Relaxed structures: I4/mcm SrS2(001) on F-43m TmNiSb(100)

1 cell of SrS2(001) on 2 of TmNiSb(100), with [100] along [001]; the film is strained by +2.1% and +2.1% in the plane and −1.1% along its normal. The learned potential PET-MAD placed the film on the substrate, for up to three pairs of terminations. DFT then relaxed up to 6 Å on each side of the interface, with the rest of the substrate held and the rest of the film rigid, and the same atoms of each slab alone.

The interface (16 Ni, 20 S, 16 Sb, 10 Sr and 16 Tm atoms), relaxed in r2SCAN+rVV10:
78
Lattice="4.4076 4.4076 0 -4.4076 4.4076 0 0 0 57.6" pbc="T T F"
Ni 0.001 6.614 6.848
Sb -0.003 4.422 8.041
Sb -0.002 8.805 8.039
Tm -2.122 2.207 8.068
Tm 2.119 2.208 8.068
Ni -2.203 4.411 9.657
Ni 2.203 4.41 9.657
Sb -2.198 2.204 11.226
Sb 2.193 2.205 11.226
Tm -0.001 4.415 11.23
Tm -0.001 8.809 11.229
Ni 0 2.204 12.82
Ni 0 6.611 12.82
Sb 0 0 14.379
Tm -2.204 2.204 14.379
Tm 2.204 2.204 14.379
Sb 0 4.408 14.379
Ni -2.204 4.408 15.937
Ni 2.204 4.408 15.937
Tm 0 0 17.495
Sb -2.204 2.204 17.495
Sb 2.204 2.204 17.495
Tm 0 4.408 17.495
Ni 0 2.204 19.054
Ni 0 6.611 19.054
Sb 0 0 20.612
Tm -2.204 2.204 20.612
Tm 2.204 2.204 20.612
Sb 0 4.408 20.612
Ni -2.204 4.408 22.17
Ni 2.204 4.408 22.17
Tm 0 0 23.729
Sb -2.204 2.204 23.729
Sb 2.204 2.204 23.729
Tm 0 4.408 23.729
Ni 0 2.204 25.287
Ni 0 6.611 25.287
Tm -2.195 2.201 26.827
Tm 2.195 2.201 26.827
Sb 0 4.418 26.875
Sb 0 8.799 26.872
Ni -2.203 4.403 28.412
Ni 2.203 4.404 28.412
Sb -2.05 2.197 29.871
Sb 2.048 2.198 29.871
Tm -0.001 4.614 30.145
Tm 0 8.594 30.127
Ni -0.001 2.195 31.409
S -0.001 0.265 32.634
S -0.005 4.112 32.658
Sr -2.222 6.39 33.919
Sr 2.23 6.393 33.92
S 3.353 4.139 35.93
S -3.341 4.151 35.929
S 0 5.217 35.942
S 0.011 3.094 35.962
Sr -2.198 6.349 37.805
Sr 2.21 6.348 37.788
S -0.013 0.794 39.684
S -1.051 4.127 39.683
S 1.062 4.165 39.685
S 0.026 7.496 39.684
Sr -2.197 6.348 41.562
Sr 2.209 6.349 41.579
S 0.026 3.089 43.458
S 3.357 4.127 43.457
S -3.345 4.165 43.459
S -0.013 5.201 43.458
Sr 2.21 6.348 45.336
Sr -2.198 6.349 45.353
S 0.004 0.795 47.182
S 0.011 7.493 47.181
S -1.05 4.142 47.306
S 1.064 4.15 47.308
Sr -2.199 6.349 49.125
Sr 2.211 6.347 49.128
S -3.352 4.146 50.686
S 3.372 4.145 50.69

The strained slab of I4/mcm SrS2(001) alone (20 S and 10 Sr atoms), relaxed in r2SCAN+rVV10:
30
Lattice="4.4076 4.4076 0 -4.4076 4.4076 0 0 0 32" pbc="T T F"
S 0.006 0.762 6.888
S 0.015 7.464 6.888
Sr -2.193 6.315 8.438
Sr 2.213 6.315 8.444
S 0.016 3.051 10.267
S 0.005 5.171 10.266
S -3.337 4.117 10.406
S 3.358 4.105 10.405
Sr -2.194 6.314 12.234
Sr 2.214 6.313 12.217
S -0.009 0.759 14.113
S -1.047 4.092 14.112
S 1.066 4.13 14.114
S 0.03 7.461 14.113
Sr -2.193 6.313 15.991
Sr 2.213 6.314 16.009
S 0.03 3.054 17.887
S -3.341 4.13 17.888
S 3.361 4.092 17.887
S -0.009 5.166 17.887
Sr -2.194 6.314 19.783
Sr 2.214 6.313 19.765
S 0.008 0.76 21.611
S 0.015 7.458 21.61
S -1.046 4.107 21.735
S 1.068 4.115 21.738
Sr -2.195 6.314 23.554
Sr 2.215 6.312 23.557
S -3.348 4.111 25.116
S 3.376 4.11 25.12
